Relaxed surfaces of Bi4S3 (R-3m)

Miller indices refer to the conventional cell with roughly a = 4.2 Å, c = 39.7 Å. A slab's termination, or an adsorbate's site, needn't be the most stable one. Unless it was free, the lattice is the bulk crystal's, which may come from another functional.

A (0001) slab (Bi4S3), relaxed in r2SCAN+D4 with the first 3 atoms held:
7
Lattice="4.155 0 0 -2.0775 3.5983 0 0 0 25.2624" pbc="T T F"
S 2.077 1.199 10.376
Bi 0 0 12.147
S 0 2.399 13.522
S 0 0 7.216
Bi 0 2.399 8.554
Bi 2.077 1.199 16.28
Bi 0 0 18.082
